Relaxed surfaces of AsSe3Sc4 (P63/mmc)

Miller indices refer to the conventional cell with roughly a = 3.8 Å, c = 26.0 Å. A slab's termination, or an adsorbate's site, needn't be the most stable one. Unless it was free, the lattice is the bulk crystal's, which may come from another functional.

A (10-10) slab (8 As, 32 Sc and 24 Se atoms), relaxed in r2SCAN:
64
Lattice="3.8424 0 0 0 25.8944 0 0 0 29.3196" pbc="T T F"
Se 1.921 3.272 7.551
Se 1.921 9.675 7.551
Sc 0 4.767 8.697
Sc 0 8.18 8.697
Sc 0 1.632 8.761
Sc 0 11.315 8.761
As 1.921 12.972 9.533
As 1.921 25.87 9.533
Se 1.921 19.421 9.636
Se 1.921 6.474 9.71
Sc 0 14.286 10.834
Sc 0 17.91 10.825
Sc 0 20.931 10.825
Sc 0 24.556 10.834
Se 0 3.251 10.904
Se 0 9.696 10.904
Se 1.921 16.156 11.752
Se 1.921 22.686 11.752
Sc 1.921 1.484 11.919
Sc 1.921 11.463 11.919
Sc 1.921 4.886 11.951
Sc 1.921 8.061 11.951
As 0 0.034 13.03
As 0 12.913 13.03
Se 0 19.421 13.006
Se 0 6.474 13.075
Sc 1.921 17.775 14.026
Sc 1.921 21.066 14.026
Sc 1.921 14.444 14.061
Sc 1.921 24.398 14.061
Se 1.921 3.226 14.164
Se 1.921 9.721 14.164
Se 0 16.173 15.156
Se 0 22.668 15.156
Sc 0 1.497 15.259
Sc 0 4.828 15.293
Sc 0 8.119 15.293
Sc 0 11.451 15.259
Se 1.921 19.421 16.245
Se 1.921 6.474 16.314
As 1.921 12.981 16.289
As 1.921 25.861 16.289
Sc 0 14.432 17.401
Sc 0 17.834 17.368
Sc 0 21.008 17.368
Sc 0 24.41 17.401
Se 0 3.209 17.567
Se 0 9.739 17.567
Se 1.921 16.198 18.415
Se 1.921 22.643 18.415
Sc 1.921 1.339 18.486
Sc 1.921 4.963 18.494
Sc 1.921 7.984 18.494
Sc 1.921 11.609 18.486
Se 0 19.421 19.61
Se 0 6.474 19.683
As 0 0.025 19.786
As 0 12.923 19.786
Sc 1.921 14.579 20.559
Sc 1.921 17.714 20.622
Sc 1.921 21.127 20.622
Sc 1.921 24.263 20.559
Se 0 16.219 21.769
Se 0 22.622 21.769

A (10-11) slab (8 As, 32 Sc and 24 Se atoms), relaxed in r2SCAN with the first 30 atoms held:
64
Lattice="3.8424 0 0 1.9212 26.1073 0 0 0 29.528" pbc="T T F"
Se 1.921 18.838 11.714
Sc 1.921 4.112 12.058
Sc 3.842 13.739 12.177
Sc 1.921 7.316 12.47
As 1.921 25.259 12.539
Sc 3.842 17.095 12.608
Sc 1.921 10.672 12.901
Sc 3.842 20.299 13.02
Se 3.842 5.573 13.364
Se 1.921 15.341 13.501
Sc 3.842 23.655 13.451
Se 1.921 2.217 14.051
As 3.842 11.993 14.189
Se 1.921 21.77 14.327
Sc 3.842 0.332 14.927
Se 1.921 8.646 14.877
Se 3.842 18.414 15.014
Sc 3.842 3.688 15.358
Sc 1.921 13.315 15.477
Sc 3.842 6.892 15.77
As 3.842 24.835 15.839
Sc 1.921 16.671 15.908
Sc 3.842 10.248 16.201
Sc 1.921 19.875 16.32
Se 1.921 5.148 16.664
Se 3.842 14.917 16.801
Sc 1.921 23.231 16.751
Se 3.842 1.793 17.351
As 1.921 11.569 17.489
Se 3.842 21.346 17.627
Se 1.921 3.051 7.523
Se 1.921 9.477 8.351
Se 3.842 19.208 8.412
Sc 3.842 1.266 8.514
Sc 3.842 4.402 8.841
As 3.842 25.627 9.081
Sc 3.842 7.836 9.283
Sc 1.921 17.51 9.472
Sc 1.921 20.583 9.73
Sc 3.842 10.953 9.771
Se 1.921 5.995 10.043
Se 3.842 15.826 10.211
Sc 1.921 24.141 10.207
Se 3.842 2.614 10.831
As 1.921 12.454 10.791
Se 3.842 22.197 10.935
Sc 1.921 0.737 11.626
Se 3.842 9.06 11.661
Sc 3.842 25.95 18.168
Se 3.842 8.184 18.26
Se 1.921 18.021 18.345
Sc 1.921 3.343 18.601
Sc 3.842 12.881 18.828
Sc 1.921 6.348 19.008
Sc 3.842 16.242 19.094
As 1.921 24.469 19.298
Sc 1.921 9.866 19.436
Sc 3.842 19.575 19.619
Sc 3.842 22.734 19.9
Se 3.842 4.686 19.979
Se 1.921 14.604 20.138
Se 1.921 20.951 20.913
As 3.842 10.933 20.955
Sc 1.921 12.479 21.643

A (20-21) slab (14 As, 56 Sc and 42 Se atoms), relaxed in r2SCAN with the first 55 atoms held:
112
Lattice="3.8424 0 0 1.9212 51.8955 0 0 0 28.9005" pbc="T T F"
Sc 3.842 43.326 11.73
Sc 1.921 26.957 11.79
Sc 3.842 46.549 11.937
As 3.842 12.494 11.972
Sc 1.921 30.334 12.007
Sc 1.921 33.557 12.214
Sc 3.842 49.926 12.154
Se 3.842 18.954 12.387
Sc 1.921 36.934 12.431
Se 1.921 2.728 12.456
Se 1.921 41.632 12.733
As 3.842 25.414 12.802
Se 1.921 9.197 12.872
Se 1.921 48.1 13.149
Sc 1.921 13.894 13.174
Se 3.842 31.875 13.218
Sc 1.921 17.271 13.391
Sc 3.842 0.903 13.45
Sc 1.921 20.495 13.598
As 3.842 38.335 13.633
Sc 3.842 4.28 13.667
Sc 1.921 23.871 13.815
Sc 3.842 7.503 13.875
Se 3.842 44.795 14.048
Sc 3.842 10.88 14.092
Se 1.921 28.569 14.117
Se 3.842 15.578 14.393
Se 1.921 35.038 14.532
As 3.842 51.255 14.463
Se 3.842 22.046 14.809
Sc 1.921 39.736 14.834
Se 1.921 5.82 14.878
Sc 3.842 26.744 15.111
Sc 1.921 43.112 15.051
As 1.921 12.28 15.293
Sc 3.842 30.121 15.328
Sc 1.921 46.336 15.258
Sc 3.842 33.344 15.535
Sc 1.921 49.713 15.475
Se 1.921 18.741 15.708
Se 3.842 2.515 15.777
Sc 3.842 36.721 15.752
As 1.921 25.201 16.123
Se 3.842 41.419 16.054
Se 3.842 8.983 16.193
Sc 3.842 13.681 16.494
Se 1.921 31.661 16.538
Se 3.842 47.887 16.469
Sc 3.842 17.058 16.711
Sc 1.921 0.689 16.771
Sc 3.842 20.281 16.919
Sc 1.921 4.066 16.988
As 1.921 38.121 16.953
Sc 3.842 23.658 17.136
Sc 1.921 7.29 17.195
Se 1.921 28.997 7.544
Sc 3.842 11.315 7.87
Se 1.921 35.462 7.967
As 1.921 12.897 8.478
Sc 3.842 27.281 8.648
Sc 3.842 30.428 8.773
Se 1.921 19.177 9.04
Sc 3.842 33.883 9
Se 3.842 2.906 9.16
As 1.921 25.578 9.327
Sc 3.842 37.029 9.284
Se 3.842 9.302 9.523
Sc 3.842 14.067 9.921
Se 1.921 32.09 9.875
Sc 3.842 17.591 10.127
As 1.921 38.631 10.169
Sc 1.921 1.181 10.284
Sc 3.842 20.612 10.321
Sc 1.921 4.36 10.362
Sc 3.842 24.172 10.539
Sc 1.921 7.738 10.673
Sc 1.921 11.097 10.727
Se 1.921 45.006 10.738
Se 3.842 28.77 10.876
Se 1.921 15.813 10.996
As 1.921 51.382 10.976
Se 3.842 35.256 11.294
Se 1.921 22.271 11.404
Se 3.842 6.002 11.52
Sc 3.842 39.883 11.546
Sc 1.921 10.741 17.381
Se 1.921 44.576 17.427
Se 3.842 28.355 17.531
Se 1.921 15.359 17.633
Se 3.842 34.765 17.853
Sc 3.842 39.623 17.988
As 1.921 51.126 17.951
Se 1.921 21.847 18.051
Se 3.842 5.611 18.188
Sc 3.842 42.779 18.328
Sc 1.921 26.459 18.38
Sc 1.921 30.045 18.628
Sc 3.842 46.244 18.55
Sc 3.842 49.427 18.645
Sc 1.921 33.13 18.692
As 3.842 11.99 18.755
Se 3.842 18.526 19.05
Se 1.921 41.178 19.336
Sc 1.921 13.594 19.65
As 3.842 25.045 19.596
Se 1.921 47.697 19.756
Sc 1.921 16.733 19.926
Se 3.842 31.501 19.856
Sc 1.921 20.191 20.151
Sc 1.921 23.341 20.276
Se 3.842 15.155 20.962
Se 3.842 21.623 21.38

A (10-12) slab (8 As, 32 Sc and 24 Se atoms), relaxed in r2SCAN:
64
Lattice="3.8424 0 0 0 26.7359 0 0 0 27.7914" pbc="T T F"
Se 0 18.763 7.503
Se 0 1.994 7.787
Sc 0 10.359 7.983
Sc 1.921 16.963 8.348
Sc 1.921 0.106 8.567
Se 0 15.187 8.803
As 1.921 11.772 8.889
As 0 25.047 8.91
Sc 1.921 19.944 8.995
Sc 1.921 3.164 9.261
Se 0 8.137 9.314
Sc 1.921 23.452 9.859
Sc 1.921 6.419 10.176
Se 0 21.432 10.322
Sc 0 12.863 10.407
Se 0 4.565 10.676
Sc 1.921 9.687 10.816
Se 1.921 17.97 10.781
Se 1.921 1.159 11.037
Sc 0 16.1 11.345
Sc 0 25.938 11.582
Se 1.921 14.254 11.986
Sc 0 19.317 12.136
As 0 10.879 12.243
As 1.921 24.265 12.319
Sc 0 2.496 12.455
Se 1.921 7.485 12.607
Sc 0 22.537 12.953
Sc 0 5.625 13.214
Se 1.921 20.598 13.614
Sc 1.921 12.007 13.698
Se 1.921 3.782 13.906
Se 0 17.156 13.886
Sc 0 8.931 14.093
Se 0 0.34 14.177
Sc 1.921 15.313 14.578
Sc 1.921 25.137 14.839
Se 0 13.453 15.185
Sc 1.921 18.442 15.337
As 1.921 10.059 15.548
As 0 23.409 15.473
Sc 1.921 1.62 15.656
Se 0 6.683 15.806
Sc 1.921 21.735 16.209
Sc 1.921 4.838 16.447
Se 0 19.779 16.755
Se 0 2.968 17.01
Sc 0 11.251 16.975
Se 1.921 16.372 17.115
Sc 1.921 8.075 17.384
Se 1.921 26.241 17.47
Sc 0 14.519 17.616
Sc 0 24.222 17.932
Se 1.921 12.801 18.478
Sc 0 17.774 18.53
Sc 0 0.994 18.797
As 0 9.166 18.902
As 1.921 22.627 18.882
Se 1.921 5.751 18.988
Sc 0 20.832 19.225
Sc 0 3.974 19.443
Sc 1.921 10.578 19.809
Se 1.921 18.944 20.004
Se 1.921 2.175 20.288

A (20-23) slab (14 As, 56 Sc and 42 Se atoms), relaxed in r2SCAN with the first 51 atoms held:
112
Lattice="3.8424 0 0 1.9212 52.7421 0 0 0 28.4539" pbc="T T F"
Sc 3.842 32.949 11.711
Se 3.842 44.496 11.677
Sc 1.921 39.378 11.82
As 3.842 11.453 12.086
Sc 3.842 23.138 12.079
Sc 1.921 52.511 12.093
Sc 3.842 36.271 12.351
Se 1.921 31.153 12.494
Sc 1.921 42.7 12.461
Se 1.921 8.069 12.563
Sc 3.842 3.091 12.733
Se 1.921 21.202 12.835
As 3.842 50.853 12.903
Se 3.842 27.761 12.97
Sc 1.921 45.872 13.072
Se 3.842 40.894 13.242
Sc 3.842 6.263 13.344
Se 3.842 17.81 13.311
Sc 1.921 12.692 13.454
Sc 1.921 25.825 13.726
As 1.921 37.51 13.719
Sc 1.921 49.195 13.713
Sc 3.842 9.585 13.985
Se 1.921 4.467 14.128
Sc 1.921 16.014 14.095
Se 3.842 34.125 14.197
Sc 1.921 29.147 14.367
As 3.842 24.167 14.536
Se 3.842 47.258 14.469
Se 3.842 1.075 14.604
Sc 1.921 19.186 14.706
Se 3.842 14.208 14.876
Se 1.921 43.866 14.945
Sc 1.921 32.319 14.978
Sc 3.842 38.748 15.088
Sc 1.921 22.509 15.346
As 1.921 10.824 15.353
Sc 3.842 51.881 15.36
Sc 1.921 35.642 15.619
Sc 3.842 42.07 15.728
Se 3.842 7.439 15.83
Se 3.842 30.523 15.762
Sc 1.921 2.461 16.001
Se 3.842 20.572 16.103
Se 1.921 27.131 16.237
As 1.921 50.223 16.17
Sc 3.842 45.242 16.34
Se 1.921 40.264 16.51
Sc 1.921 5.633 16.612
Se 1.921 17.18 16.578
Sc 3.842 12.062 16.721
Sc 3.842 10.8 7.895
Se 3.842 2.306 8.121
Se 1.921 45.085 8.402
As 1.921 12.312 8.65
Sc 1.921 0.469 9.015
Se 3.842 8.579 9.251
Sc 3.842 43.322 9.353
Sc 1.921 3.577 9.514
Sc 1.921 36.818 9.467
As 1.921 51.439 9.476
Se 1.921 28.361 9.743
Sc 3.842 46.369 9.812
Se 1.921 18.467 10.043
Se 1.921 41.599 9.982
Sc 1.921 6.888 10.196
Sc 3.842 13.268 10.239
As 3.842 38.249 10.327
Sc 3.842 49.887 10.506
Sc 1.921 10.228 10.649
Sc 3.842 26.502 10.62
Se 3.842 5.068 10.843
Sc 3.842 16.745 10.905
Se 1.921 34.655 10.88
As 1.921 24.728 11.089
Sc 3.842 29.669 11.112
Se 1.921 47.901 11.114
Se 1.921 1.677 11.41
Se 1.921 14.873 11.516
Sc 3.842 19.736 11.488
Sc 3.842 25.139 16.925
Sc 3.842 48.585 16.987
As 3.842 36.826 17.099
Sc 3.842 15.377 17.239
Se 3.842 3.832 17.3
Sc 1.921 8.936 17.306
Se 1.921 33.415 17.471
Sc 3.842 28.63 17.593
Se 1.921 46.658 17.662
Se 1.921 0.427 17.939
Sc 3.842 18.673 17.954
As 1.921 23.592 17.973
Sc 3.842 31.692 18.088
Se 1.921 13.695 18.159
Sc 1.921 38.243 18.232
Se 3.842 43.233 18.244
Sc 3.842 21.817 18.453
Sc 1.921 51.189 18.566
As 3.842 10.102 18.763
Sc 1.921 41.351 18.937
Se 1.921 29.906 19.008
Se 1.921 6.73 19.082
Sc 3.842 1.971 19.206
Se 1.921 19.955 19.335
Sc 1.921 44.749 19.546
Sc 1.921 11.551 19.607
As 3.842 49.64 19.602
Sc 3.842 4.989 19.661
Se 3.842 39.645 19.743
Sc 1.921 47.861 20.058
Se 1.921 3.243 20.622
Se 3.842 46.022 20.938
